Relaxed structures from a DFT study of Ta on Al's site in ScAl7N8 (Cm)

They can include metastable forms and reference structures, such as a clean host or a free molecule. Learned potentials proposed many of the starting structures, and made any amorphous part.

A periodic cell (Al27N32Sc4Ta, atomic moments summing to 1.3 μB), relaxed in r2SCAN:
64
Lattice="-5.0116 6.3218 5.4805 5.0116 6.3218 -5.4805 -5.0257 6.3218 -5.484" pbc="T T T"
Al -0.001 11.06 -8.196
N -0.637 9.49 -7.408
Al -2.518 9.475 -7.323
Al -2.449 12.646 -7.299
N -0.541 12.638 -7.291
Al -2.522 15.8 -7.335
N 2 6.33 -5.489
N -3.036 9.473 -5.464
Sc -0.005 9.485 -5.463
N 2.062 9.471 -5.468
N -2.961 12.647 -5.48
Al -5.003 15.831 -5.477
N -3.051 15.807 -5.475
Al -4.991 9.457 -5.436
Sc -5.034 12.649 -5.426
Al -2.448 14.217 -4.556
N -5.588 7.943 -4.507
Al -2.475 7.911 -4.506
Al 2.557 7.907 -4.534
N -5.607 10.937 -4.495
Al -2.469 11.079 -4.549
N -0.59 11.168 -4.505
N -5.621 14.367 -4.528
N -5.59 17.328 -4.497
N -0.615 7.848 -4.417
Al -4.967 14.325 -2.808
N -3.114 4.725 -2.685
N 1.952 4.754 -2.714
Al -4.998 7.883 -2.734
N -3.09 7.903 -2.713
Al 0.038 7.889 -2.684
N 1.935 7.878 -2.725
Al -4.982 10.994 -2.731
N -3.068 11.045 -2.745
Al 0.015 11.081 -2.749
N -3.065 14.251 -2.741
Al 0.053 4.743 -2.601
N -5.592 12.709 -2.068
N -5.673 9.427 -1.993
N -0.619 6.333 -1.873
Al -7.492 12.643 -1.916
Al -2.49 12.64 -1.868
N -0.61 12.65 -1.936
N -0.526 3.136 -1.772
Al -2.437 3.158 -1.807
Al -2.507 6.319 -1.82
Al -2.442 9.486 -1.825
N -0.526 9.501 -1.824
Sc -5.029 9.573 -0.05
Ta -5.15 12.471 -0.106
Al -4.981 6.343 0.03
N -3.027 6.321 0.03
N -2.939 9.49 -0.008
Sc -9.945 12.638 -0.028
N -7.819 12.628 -0.026
Al -2.459 4.718 0.941
Al -2.479 7.935 0.93
Al -2.461 11.05 0.93
N -5.59 7.835 0.97
Al -7.523 11.025 0.996
N -5.688 11.062 1.224
N -3.093 4.743 2.742
Al -4.997 7.906 2.727
N -3.094 7.904 2.743

A periodic cell (Al27N32Sc4Ta, charge -2), relaxed in r2SCAN:
64
Lattice="-5.0116 6.3218 5.4805 5.0116 6.3218 -5.4805 -5.0257 6.3218 -5.484" pbc="T T T"
Al 0.003 11.074 -8.184
N -0.669 9.541 -7.451
Al -2.52 9.473 -7.328
Al -2.45 12.634 -7.289
N -0.549 12.633 -7.278
Al -2.518 15.793 -7.327
Sc -0.03 9.242 -5.506
N 2.071 9.448 -5.472
N -3.041 9.45 -5.466
N -2.942 12.634 -5.464
N -3.04 15.817 -5.465
Al -4.993 9.428 -5.434
Al -4.992 15.841 -5.434
Sc -5.018 12.633 -5.326
Al 2.542 7.876 -4.553
Al -2.421 11.043 -4.566
Al -2.42 14.224 -4.565
N -5.586 7.936 -4.477
Al -2.481 7.883 -4.48
N -5.615 10.887 -4.489
N -0.556 11.097 -4.544
N -5.615 14.381 -4.491
N -5.586 17.332 -4.475
N -0.688 7.821 -4.223
N -3.039 11.019 -2.768
Al 0.006 11.038 -2.78
N -3.041 14.247 -2.768
N -3.114 4.733 -2.669
N 1.937 4.759 -2.705
Al -5.009 7.87 -2.705
N -3.115 7.889 -2.67
N 1.936 7.864 -2.706
Al -4.962 10.934 -2.73
Al -4.963 14.334 -2.733
Al 0.038 4.756 -2.597
Al 0.036 7.867 -2.6
N -5.654 12.636 -2.213
N -5.68 9.402 -1.972
N -0.598 12.633 -1.99
Al -7.539 12.632 -1.935
Al -2.481 12.633 -1.868
Al -2.44 3.147 -1.803
N -0.525 3.119 -1.768
Al -2.491 6.312 -1.792
N -0.604 6.312 -1.759
Al -2.438 9.474 -1.803
N -0.523 9.504 -1.767
Ta -5.258 12.628 -0.328
Al -4.979 6.312 0.038
N -2.941 9.497 0.008
Sc -5.044 9.705 -0.027
N -7.87 12.634 -0.045
N -2.933 12.634 -0.031
N -3.023 6.31 0.053
Al -2.477 4.68 0.938
N -5.567 7.847 0.937
Al -2.477 7.943 0.935
Al -2.47 11.069 0.927
Al -7.493 11.063 1.001
N -5.699 11.125 1.262
N -3.112 4.713 2.733
Al -5.005 7.907 2.7
N -3.111 7.908 2.731
Sc -4.975 6.312 5.436

A periodic cell (Al27N32Sc4Ta, charge -2, atomic moments summing to 1.2 μB), relaxed in r2SCAN:
64
Lattice="-5.0116 6.3218 5.4805 5.0116 6.3218 -5.4805 -5.0257 6.3218 -5.484" pbc="T T T"
Al 0.015 11.047 -8.174
N -0.682 9.512 -7.427
Al -2.542 9.47 -7.319
Al -2.457 12.633 -7.31
N -0.55 12.633 -7.298
Al -2.542 15.797 -7.319
Sc 0.017 9.289 -5.505
N -3.051 9.459 -5.471
N 2.112 9.479 -5.463
N -2.927 12.633 -5.481
N -3.051 15.808 -5.471
N 2.318 6.312 -5.404
Al -4.986 9.472 -5.437
Sc -4.999 12.633 -5.392
Al -4.986 15.794 -5.437
Al -2.416 11.038 -4.576
N -0.55 11.1 -4.552
Al -2.416 14.229 -4.576
Al -2.537 7.856 -4.501
Al 2.596 7.933 -4.509
N -5.556 8.01 -4.451
N -5.597 10.939 -4.47
N -5.597 14.327 -4.47
N -5.556 17.256 -4.451
N -0.709 7.798 -4.34
N -3.028 10.997 -2.784
Al -0.009 11.045 -2.779
N -3.029 14.269 -2.783
N -3.106 4.73 -2.666
N 1.917 4.746 -2.714
Al 0.002 4.76 -2.679
Al -4.996 7.898 -2.693
N -3.106 7.893 -2.666
Al 0.003 7.862 -2.678
N 1.917 7.877 -2.713
Al -4.958 10.983 -2.697
Al -4.959 14.284 -2.699
N -5.77 12.635 -2.076
N -0.625 12.633 -2.014
N -5.694 9.432 -1.947
Al -7.633 12.634 -1.858
Al -2.542 12.633 -1.857
N -0.522 3.141 -1.788
Al -2.428 3.154 -1.808
Al -2.5 6.311 -1.795
N -0.617 6.311 -1.826
Al -2.428 9.468 -1.809
N -0.522 9.482 -1.788
Ta -4.918 12.633 -0.324
Al -4.981 6.312 0.031
N -3.024 6.312 0.049
N -2.899 9.465 0.017
Sc -4.995 9.657 -0.026
N -8.067 12.633 -0.012
Sc -0.174 12.633 -0.015
N -5.563 7.845 0.928
Al -2.459 4.712 0.959
Al -2.459 7.911 0.959
Al -2.417 11.012 0.971
Al -7.549 11.089 0.98
N -5.72 11.148 1.139
N -3.128 4.717 2.743
Al -5.021 7.9 2.702
N -3.128 7.906 2.743

A periodic cell (Al27N32Sc4Ta, charge -4), relaxed in r2SCAN:
64
Lattice="-5.0116 6.3218 5.4805 5.0116 6.3218 -5.4805 -5.0257 6.3218 -5.484" pbc="T T T"
Al 0.034 11.046 -8.188
N -0.678 9.533 -7.451
Al -2.528 9.466 -7.34
Al -2.432 12.642 -7.331
N -0.526 12.642 -7.32
Sc 0.061 9.273 -5.559
N -3.036 9.463 -5.499
N 2.165 9.516 -5.461
N -2.89 12.642 -5.501
N -3.036 15.821 -5.5
N -3.14 6.32 -5.447
N 2.415 6.321 -5.38
Al -4.962 9.51 -5.415
Sc -4.962 12.642 -5.379
Al -4.961 15.774 -5.415
Al -2.359 11.025 -4.617
N -0.505 11.111 -4.599
Al -2.359 14.258 -4.617
Al -2.537 7.861 -4.511
Al 2.61 7.948 -4.525
N -5.537 8.048 -4.453
N -5.538 17.236 -4.453
N -5.542 10.978 -4.408
N -5.542 14.306 -4.408
N -0.71 7.838 -4.348
N -2.882 10.913 -2.854
N -2.882 14.371 -2.854
Al -0.059 11.039 -2.797
N -3.089 4.755 -2.66
Al 0.022 4.772 -2.699
N 1.932 4.758 -2.727
Al -4.977 7.916 -2.707
N -3.088 7.886 -2.66
Al 0.022 7.868 -2.7
N 1.932 7.882 -2.728
Al -4.838 11.062 -2.581
Al -4.839 14.223 -2.581
N -5.688 9.43 -1.97
N -6.016 12.642 -2.049
N -0.626 12.642 -2.033
Al -7.539 9.496 -1.86
Al -2.702 12.642 -1.857
Al -2.383 3.188 -1.815
N -0.491 3.184 -1.769
Al -2.47 6.32 -1.793
N -0.589 6.32 -1.83
Al -2.382 9.452 -1.815
N -0.49 9.456 -1.769
Al -7.795 12.642 -1.827
Ta -5.009 12.642 -0.451
Sc -4.95 9.688 -0.079
Al -4.935 6.32 0.011
N -2.846 9.447 0.02
Sc -0.276 12.642 -0.021
N -2.977 6.321 0.053
N -5.517 7.851 0.881
Al -2.415 4.732 0.999
Al -2.415 7.908 0.999
Al -2.402 11.015 0.955
Al -7.55 11.101 0.97
N -5.722 11.122 1.133
N -3.181 4.704 2.733
Al -5.07 7.923 2.684
N -3.181 7.937 2.733

A periodic cell (Al27N32Sc4Ta, charge -4, atomic moments summing to 1.1 μB), relaxed in r2SCAN:
64
Lattice="-5.0116 6.3218 5.4805 5.0116 6.3218 -5.4805 -5.0257 6.3218 -5.484" pbc="T T T"
Al 0.018 11.024 -8.174
N -0.671 9.489 -7.419
Al -2.529 9.458 -7.335
Al -2.443 12.642 -7.34
N -0.541 12.642 -7.323
N -3.148 6.32 -5.472
Sc 0.081 9.242 -5.518
N -3.06 9.466 -5.507
N 2.183 9.539 -5.481
N -2.886 12.642 -5.507
N -3.06 15.819 -5.506
N 2.498 6.32 -5.395
Al -4.983 9.514 -5.424
Sc -4.957 12.642 -5.397
Al -4.983 15.77 -5.423
Al -2.374 11.018 -4.619
N -0.514 11.101 -4.596
Al -2.374 14.267 -4.619
Al -2.575 7.856 -4.52
Al 2.602 7.966 -4.541
N -5.543 8.059 -4.443
N -5.555 10.989 -4.429
N -5.555 14.294 -4.429
N -5.543 17.225 -4.443
N -0.764 7.825 -4.341
N -2.94 10.939 -2.854
N -2.94 14.345 -2.854
Al -0.027 11.051 -2.801
N 1.922 4.749 -2.732
N -3.112 4.751 -2.663
Al -0.001 4.768 -2.702
Al -4.994 7.938 -2.693
N -3.112 7.889 -2.663
Al -0.001 7.873 -2.702
N 1.922 7.891 -2.732
Al -4.9 11.109 -2.585
Al -4.9 14.175 -2.585
N -0.63 12.642 -2.051
N -5.88 12.642 -2.001
Al -7.54 9.504 -1.854
N -5.683 9.473 -1.939
Al -2.606 12.642 -1.9
Al -2.401 3.182 -1.835
N -0.502 3.168 -1.79
Al -2.492 6.32 -1.802
N -0.605 6.32 -1.836
Al -2.401 9.458 -1.835
N -0.501 9.473 -1.79
Al -7.672 12.642 -1.821
Ta -4.717 12.642 -0.231
Al -4.956 6.32 0.009
N -3 6.32 0.042
N -2.829 9.424 0
Sc -4.931 9.72 -0.038
Sc -0.277 12.642 -0.02
N -5.526 7.862 0.885
Al -2.41 10.997 0.94
Al -2.417 4.746 0.978
Al -2.417 7.895 0.978
Al -7.586 11.107 0.96
N -5.775 11.137 1.139
N -3.152 4.723 2.73
Al -5.039 7.912 2.679
N -3.152 7.917 2.73

A periodic cell (Al27N32Sc4Ta, charge -3, atomic moments summing to 2.8 μB), relaxed in r2SCAN:
64
Lattice="-5.0116 6.3218 5.4805 5.0116 6.3218 -5.4805 -5.0257 6.3218 -5.484" pbc="T T T"
Al 0.009 11.024 -8.175
N -0.65 9.47 -7.4
Al -2.519 9.461 -7.303
Al -2.431 12.642 -7.309
N -0.532 12.642 -7.305
Sc 0.069 9.33 -5.492
Al -5.009 9.508 -5.46
N -3.088 9.489 -5.483
N 2.173 9.525 -5.486
N -2.909 12.642 -5.481
Al -5.009 15.776 -5.46
N -3.088 15.795 -5.483
Ta 0.346 6.32 -5.407
Sc -4.983 12.642 -5.443
Al -2.425 11.039 -4.577
N -0.551 11.11 -4.56
Al -2.425 14.245 -4.577
Al -2.616 7.871 -4.538
Al 2.588 7.948 -4.521
N -5.576 10.982 -4.471
N -5.576 14.302 -4.471
N -0.807 7.876 -4.409
N -5.546 8.053 -4.448
N -5.546 17.231 -4.448
Al 0.047 4.822 -2.784
Al 0.047 7.818 -2.784
N -3.032 11.024 -2.775
Al 0.028 11.048 -2.79
N -3.032 14.261 -2.775
N -3.121 4.734 -2.676
N 1.977 4.734 -2.686
Al -5.002 7.938 -2.694
N -3.121 7.906 -2.676
N 1.977 7.906 -2.686
Al -4.972 11.076 -2.667
Al -4.972 14.208 -2.667
N -0.581 12.642 -2.067
N -5.723 12.642 -1.998
N -0.631 6.32 -1.872
N -5.662 9.492 -1.92
Al -2.476 12.642 -1.896
Al -2.404 3.175 -1.837
N -0.501 3.174 -1.836
Al -2.509 6.32 -1.82
Al -7.531 9.501 -1.823
Al -2.404 9.466 -1.837
N -0.501 9.466 -1.836
Al -7.555 12.642 -1.824
Al -4.975 6.32 0.023
N -3.023 6.32 0.036
N -2.839 9.437 -0.005
Sc -4.943 9.632 -0.012
N -8.137 12.642 -0.018
N -2.486 12.642 -0.002
Sc -0.242 12.642 -0.027
N -5.563 7.852 0.92
Al -7.627 11.091 0.942
Al -2.426 4.742 0.96
Al -2.426 7.898 0.96
Al -2.423 11.014 0.959
N -5.819 11.086 1.071
N -3.1 4.73 2.739
Al -4.984 7.914 2.691
N -3.099 7.911 2.739

A periodic cell (Al27N32Sc4Ta, charge -1, atomic moments summing to 0.6 μB), relaxed in r2SCAN:
64
Lattice="-5.0116 6.3218 5.4805 5.0116 6.3218 -5.4805 -5.0257 6.3218 -5.484" pbc="T T T"
Al 0.003 11.057 -8.18
N -0.666 9.51 -7.427
Al -2.528 9.481 -7.331
Al -2.455 12.635 -7.315
N -0.555 12.636 -7.298
Al -2.528 15.79 -7.331
Sc -0.003 9.285 -5.489
Al -4.992 9.457 -5.452
N -3.049 9.461 -5.475
N 2.094 9.483 -5.482
N -2.926 12.635 -5.483
Al -4.991 15.815 -5.451
N -3.047 15.809 -5.474
Sc -4.998 12.635 -5.394
Al 2.57 7.928 -4.557
Al -2.425 11.042 -4.574
Al -2.425 14.226 -4.574
Al -2.538 7.867 -4.495
N -5.579 7.978 -4.474
N -5.606 10.928 -4.495
N -0.555 11.102 -4.54
N -5.605 14.343 -4.497
N -5.578 17.294 -4.473
N -0.724 7.772 -4.306
Al -4.969 10.957 -2.75
N -3.049 11.031 -2.763
Al 0.038 11.043 -2.784
N -3.051 14.239 -2.764
Al -4.97 14.315 -2.751
N -3.118 4.728 -2.675
Al 0.008 4.764 -2.654
N 1.922 4.755 -2.739
Al -5.008 7.893 -2.701
N -3.119 7.9 -2.677
Al 0.007 7.863 -2.656
N 1.921 7.871 -2.738
N -5.616 12.636 -2.054
N -0.567 12.635 -2.015
N -5.677 9.44 -1.947
Al -7.544 12.636 -1.88
Al -2.421 12.636 -1.938
N -0.52 3.13 -1.801
Al -2.435 3.155 -1.817
Al -2.508 6.315 -1.803
N -0.619 6.314 -1.814
Al -2.434 9.471 -1.817
N -0.519 9.496 -1.8
Ta -4.932 12.633 -0.225
N -2.806 12.635 -0.057
Al -4.986 6.314 0.026
N -3.032 6.315 0.04
N -2.919 9.467 -0.003
Sc -5.014 9.665 -0.008
N -7.987 12.635 -0.035
Sc -0.056 12.635 -0.034
Al -2.465 4.713 0.932
N -5.567 7.848 0.939
Al -2.465 7.917 0.932
Al -2.44 11.02 0.923
Al -7.549 11.083 0.987
N -5.735 11.175 1.177
N -3.079 4.727 2.737
Al -4.975 7.905 2.696
N -3.081 7.901 2.736

A periodic cell (Al27N32Sc4Ta, charge -1, atomic moments summing to 1.9 μB), relaxed in r2SCAN:
64
Lattice="-5.0116 6.3218 5.4805 5.0116 6.3218 -5.4805 -5.0257 6.3218 -5.484" pbc="T T T"
Al 0.007 11.056 -8.193
N -0.67 9.512 -7.443
Al -2.53 9.476 -7.333
Al -2.453 12.635 -7.31
N -0.549 12.636 -7.298
Al -2.529 15.795 -7.333
Sc 0 9.336 -5.511
Al -4.992 9.457 -5.453
N -3.05 9.464 -5.477
N 2.091 9.476 -5.481
N -2.939 12.635 -5.484
Al -4.992 15.814 -5.452
N -3.05 15.807 -5.478
Sc -5.012 12.635 -5.399
Al -2.44 11.049 -4.568
Al -2.44 14.222 -4.568
Al -2.526 7.882 -4.504
Al 2.577 7.925 -4.549
N -5.573 7.97 -4.484
N -5.603 10.924 -4.501
N -0.57 11.113 -4.535
N -5.603 14.347 -4.501
N -5.573 17.302 -4.484
N -0.698 7.818 -4.314
N -3.056 11.031 -2.759
Al 0.027 11.05 -2.78
N -3.057 14.24 -2.759
N -3.11 4.727 -2.686
N 1.926 4.755 -2.734
Al -5.004 7.893 -2.713
N -3.11 7.901 -2.686
N 1.927 7.872 -2.734
Al -4.984 10.986 -2.729
Al -4.984 14.285 -2.729
Al 0.018 4.75 -2.648
Al 0.018 7.877 -2.648
N -5.627 12.635 -2.096
N -5.681 9.437 -1.963
N -0.583 12.636 -1.999
Al -7.507 12.635 -1.894
Al -2.445 12.636 -1.92
N -0.524 3.128 -1.799
Al -2.438 3.15 -1.819
Al -2.509 6.314 -1.808
N -0.62 6.314 -1.837
Al -2.437 9.477 -1.82
N -0.523 9.5 -1.799
Ta -4.957 12.635 -0.125
Al -4.987 6.314 0.028
N -3.03 6.314 0.038
N -2.92 9.473 -0.001
Sc -5.011 9.613 -0.03
N -7.946 12.635 -0.034
N -2.828 12.636 -0.032
Sc -0.016 12.636 -0.038
Al -2.459 4.71 0.936
N -5.582 7.836 0.946
Al -2.459 7.918 0.936
Al -2.434 11.024 0.932
Al -7.538 11.067 0.976
N -5.71 11.131 1.167
N -3.091 4.728 2.735
Al -4.985 7.9 2.7
N -3.092 7.899 2.736

A periodic cell (Al27N32Sc4Ta, charge +1, atomic moments summing to 0.7 μB), relaxed in r2SCAN:
64
Lattice="-5.0116 6.3218 5.4805 5.0116 6.3218 -5.4805 -5.0257 6.3218 -5.484" pbc="T T T"
Al 0.013 11.053 -8.202
N -0.628 9.472 -7.412
Al -2.513 9.475 -7.324
Al -2.441 12.64 -7.303
N -0.53 12.64 -7.292
N 1.983 6.321 -5.478
Al -4.996 9.462 -5.464
N -3.046 9.483 -5.471
Sc 0.015 9.516 -5.475
N 2.076 9.471 -5.478
N -2.963 12.641 -5.487
Al -4.998 15.82 -5.464
N -3.048 15.798 -5.472
Al -2.468 11.081 -4.551
Al -2.468 14.201 -4.551
Al -2.507 7.941 -4.502
Al 2.565 7.909 -4.54
N -5.582 7.961 -4.496
N -5.608 10.944 -4.523
N -0.589 11.165 -4.492
N -5.608 14.337 -4.523
N -5.583 17.321 -4.497
N -0.628 7.9 -4.397
Al -4.96 10.988 -2.799
Al -4.96 14.293 -2.799
N -3.094 4.722 -2.703
Al 0.059 4.732 -2.664
N 1.956 4.75 -2.724
Al -4.998 7.906 -2.721
N -3.092 7.916 -2.706
Al 0.061 7.905 -2.665
N 1.957 7.888 -2.723
N -3.065 11.046 -2.735
Al 0.022 11.074 -2.736
N -3.066 14.234 -2.734
N -5.576 12.64 -2.008
N -0.615 6.319 -1.936
N -5.639 9.487 -1.932
Al -7.498 12.641 -1.911
Al -2.484 12.64 -1.855
N -0.602 12.641 -1.912
N -0.523 3.141 -1.809
Al -2.433 3.152 -1.819
Al -2.506 6.319 -1.835
Al -7.524 9.485 -1.843
Al -2.432 9.485 -1.819
N -0.522 9.496 -1.811
Al -4.975 6.319 0.028
N -3.021 6.319 0.019
Sc -0.008 6.318 0.009
Sc -4.995 9.444 0.005
N -2.935 9.488 0.002
Sc -9.94 12.64 -0.007
N -7.801 12.64 -0.015
Ta -5.191 12.636 -0.049
Al -2.459 4.719 0.935
Al -2.458 7.918 0.935
Al -2.447 11.052 0.939
N -5.601 7.795 0.989
Al -7.525 11.017 0.98
N -5.647 11.056 1.085
N -3.083 4.742 2.744
Al -4.989 7.885 2.744
N -3.083 7.895 2.744

A periodic cell (Al27N32Sc4Ta, charge +2), relaxed in r2SCAN:
64
Lattice="-5.0116 6.3218 5.4805 5.0116 6.3218 -5.4805 -5.0257 6.3218 -5.484" pbc="T T T"
Al 0.033 10.981 -8.235
N -0.644 9.472 -7.415
Al -2.522 9.472 -7.336
Al -2.518 12.608 -7.288
N -0.561 12.585 -7.274
Al -2.597 15.831 -7.305
N -2.963 6.327 -5.483
Al 0.03 6.323 -5.457
N 1.985 6.318 -5.471
Al -4.971 9.535 -5.514
N -3.038 9.481 -5.469
Sc -0.005 9.489 -5.491
N 2.069 9.486 -5.487
N -2.962 12.643 -5.473
Sc -5.035 12.654 -5.469
N -3.035 15.811 -5.458
Al -4.988 15.8 -5.444
Al -2.429 7.89 -4.597
Al 2.475 7.913 -4.569
N -0.567 7.816 -4.489
N -5.627 8.014 -4.543
N -5.601 10.961 -4.49
Al -2.47 11.077 -4.536
N -0.593 11.146 -4.49
Al -2.474 14.212 -4.533
N -5.61 14.323 -4.49
N -5.602 17.306 -4.502
Al -4.973 11.115 -2.751
N -3.085 4.732 -2.722
N 1.932 4.746 -2.729
Al 0.027 4.764 -2.735
Ta -5.031 7.907 -2.728
N -3.075 7.923 -2.728
Al 0.041 7.884 -2.73
N 1.984 7.886 -2.722
N -3.082 11.044 -2.722
Al 0.029 11.084 -2.743
Al -4.989 14.243 -2.734
N -3.085 14.239 -2.729
N -0.636 12.643 -1.958
N -0.614 6.329 -1.931
N -5.669 9.529 -1.936
Al -2.516 12.652 -1.852
Al -2.44 3.152 -1.834
N -0.527 3.166 -1.839
Al -2.475 6.273 -1.811
Al -2.398 9.536 -1.794
N -0.501 9.483 -1.819
Al -7.462 12.652 -1.836
N -5.547 12.653 -1.817
Sc -0.002 12.621 -0.052
N -3.028 6.32 0.016
Sc -5.022 9.514 0.039
N -2.955 9.485 -0.003
Al -4.968 6.311 0.092
Al -2.46 4.721 0.949
Al -7.485 11.086 0.947
Al -2.463 11.052 0.946
N -5.597 7.824 0.975
Al -2.462 7.921 0.95
N -5.606 11.174 0.996
Al -4.983 7.886 2.742
N -3.076 4.761 2.755
N -3.082 7.886 2.752

A periodic cell (Al27N32Sc4Ta), relaxed in r2SCAN:
64
Lattice="-5.0116 6.3218 5.4805 5.0116 6.3218 -5.4805 -5.0257 6.3218 -5.484" pbc="T T T"
Al 0.039 10.975 -8.249
N -0.639 9.461 -7.414
Al -2.518 9.476 -7.321
Al -2.517 12.609 -7.282
Al -2.572 15.834 -7.342
N -0.582 12.476 -7.201
Al 0.035 6.301 -5.461
Sc -0.037 9.516 -5.473
N 2.017 9.525 -5.485
Al -5.001 9.551 -5.467
N -2.953 12.647 -5.456
Sc -5.013 12.685 -5.485
Al -4.985 15.814 -5.45
N -3.038 15.799 -5.467
N 1.982 6.337 -5.443
Sc -5.028 6.396 -5.35
N -3.031 9.484 -5.449
Al -2.42 7.87 -4.586
N -0.557 7.805 -4.504
Al 2.497 7.961 -4.536
N -5.698 8.15 -4.508
N -5.604 11.039 -4.518
Al -2.473 11.084 -4.508
Al -2.47 14.217 -4.512
N -5.603 14.333 -4.482
N -5.618 17.276 -4.501
N -0.602 11.168 -4.437
Al 0.039 4.726 -2.771
Al -5.005 11.094 -2.758
N -3.061 4.716 -2.731
N 1.937 4.74 -2.718
N -2.916 7.883 -2.704
Al 0.028 7.879 -2.737
N 1.935 7.876 -2.705
N -3.084 11.046 -2.696
Al 0.019 11.112 -2.685
Al -4.988 14.234 -2.723
N -3.083 14.234 -2.705
Ta -4.861 7.735 -2.6
N -5.749 9.579 -2.045
N -0.578 6.293 -1.95
N -0.617 12.657 -1.86
Al -2.441 3.15 -1.811
N -0.528 3.176 -1.814
Al -2.418 6.235 -1.798
Al -2.397 9.521 -1.771
N -0.501 9.479 -1.813
Al -7.467 12.646 -1.826
N -5.548 12.657 -1.823
Al -2.495 12.652 -1.807
Sc -5.027 9.398 -0.113
N -3.02 6.332 0.022
N -2.935 9.497 0.019
N -7.944 12.638 -0.008
Al -4.976 6.338 0.125
Al -7.45 11.067 0.923
Al -2.464 4.739 0.959
Al -2.459 7.937 0.96
N -5.573 11.119 0.952
Al -2.47 11.053 0.951
N -5.616 7.82 1.055
N -3.105 4.784 2.749
Al -4.987 7.889 2.793
N -3.077 7.891 2.767

A periodic cell (Al27N32Sc4Ta, atomic moments summing to 1.3 μB), relaxed in r2SCAN:
64
Lattice="-5.0116 6.3218 5.4805 5.0116 6.3218 -5.4805 -5.0257 6.3218 -5.484" pbc="T T T"
Al 0.044 10.954 -8.247
N -0.642 9.449 -7.427
Al -2.518 9.475 -7.333
N -0.576 12.432 -7.259
Al -2.49 12.591 -7.283
Al -2.593 15.863 -7.312
Sc -5.021 6.338 -5.479
Al 0.029 6.306 -5.467
N 1.98 6.324 -5.462
Al -4.974 9.518 -5.481
N -3.024 9.483 -5.468
Sc -0.02 9.504 -5.493
N 2.051 9.496 -5.482
N -2.974 12.643 -5.471
Al -5 15.806 -5.458
N -3.054 15.803 -5.46
Al -2.438 7.88 -4.567
Al 2.524 7.925 -4.559
N -0.557 7.812 -4.507
N -5.632 8.041 -4.543
N -5.6 10.999 -4.525
Al -2.467 11.082 -4.534
N -0.595 11.165 -4.483
Al -2.476 14.208 -4.529
N -5.609 14.325 -4.495
N -5.603 17.297 -4.506
Al 0.027 4.741 -2.771
Al -4.974 11.152 -2.775
N -3.065 4.713 -2.736
N 1.928 4.738 -2.732
N -3.002 7.892 -2.738
Al 0.047 7.882 -2.746
N 1.991 7.885 -2.71
N -3.074 11.052 -2.721
Al 0.009 11.099 -2.734
Al -4.984 14.242 -2.741
N -3.083 14.237 -2.716
Ta -5.078 7.92 -2.52
N -0.601 6.313 -1.965
N -5.762 9.719 -1.981
N -0.631 12.646 -1.913
Al -2.431 3.153 -1.822
N -0.521 3.172 -1.824
Al -2.472 6.286 -1.833
Al -2.427 9.484 -1.803
N -0.504 9.479 -1.831
Al -2.507 12.649 -1.833
Al -7.46 12.654 -1.838
N -5.546 12.685 -1.832
Sc -5.021 9.402 -0.062
N -3.014 6.32 0.013
Sc -0.015 6.345 -0.019
N -2.925 9.491 0.008
N -7.957 12.642 -0.01
Al -4.98 6.351 0.059
Al -2.463 4.733 0.945
Al -2.465 7.923 0.943
Al -7.458 11.071 0.929
Al -2.466 11.051 0.941
N -5.588 11.137 0.958
N -5.626 7.796 1.053
N -3.112 4.791 2.74
Al -4.985 7.889 2.77
N -3.081 7.891 2.755

A periodic cell (Al27N32Sc4Ta, charge -2), relaxed in r2SCAN:
64
Lattice="-5.0116 6.3218 5.4805 5.0116 6.3218 -5.4805 -5.0257 6.3218 -5.484" pbc="T T T"
Al 0.052 10.981 -8.302
N -0.63 9.454 -7.461
Al -2.501 9.48 -7.354
Al -2.496 12.582 -7.295
N -0.598 12.315 -7.112
N 1.977 6.333 -5.464
N -2.992 9.511 -5.484
Sc -0.066 9.539 -5.507
N 1.995 9.529 -5.503
Al -4.952 9.596 -5.52
N -2.986 12.643 -5.468
Al -4.983 15.793 -5.493
N -3.031 15.788 -5.487
Sc -5.056 6.414 -5.253
Al 2.537 7.955 -4.57
N -5.689 8.23 -4.65
N -5.588 11.072 -4.56
N -0.567 7.82 -4.544
Al -2.469 7.87 -4.545
Al -2.459 11.101 -4.524
Al -2.453 14.202 -4.537
N -5.608 14.324 -4.51
N -5.633 17.207 -4.543
N -0.594 11.176 -4.42
N -3.042 4.694 -2.76
Al 0.017 4.733 -2.828
Al 0.031 7.888 -2.782
Al -4.971 11.149 -2.8
Al -4.979 14.243 -2.759
N 1.913 4.727 -2.748
N -3.008 7.885 -2.732
N 1.964 7.884 -2.726
N -3.063 11.069 -2.722
Al 0.012 11.117 -2.671
N -3.074 14.232 -2.72
Ta -5.222 7.636 -2.568
N -5.745 9.721 -2.079
N -0.607 6.307 -2.019
N -0.521 3.205 -1.851
Al -2.485 6.297 -1.867
Al -7.542 9.523 -1.871
N -5.546 12.697 -1.852
Al -2.432 3.16 -1.825
Al -2.46 9.459 -1.823
N -0.517 9.468 -1.842
Al -7.468 12.651 -1.831
Al -2.471 12.651 -1.817
N -0.604 12.658 -1.832
Sc -5.074 9.328 -0.196
Sc -0.019 6.378 -0.069
N -2.994 6.317 0.015
N -2.966 9.477 -0.018
N -7.954 12.645 -0.015
Al -4.983 12.627 -0.013
Al -4.952 6.35 0.127
Al -2.452 4.734 0.942
Al -2.469 7.932 0.928
Al -2.475 11.036 0.92
Al -7.448 11.073 0.901
N -5.575 11.112 0.896
N -5.611 7.799 1.102
N -3.112 4.791 2.738
Al -4.982 7.887 2.816
N -3.073 7.893 2.752
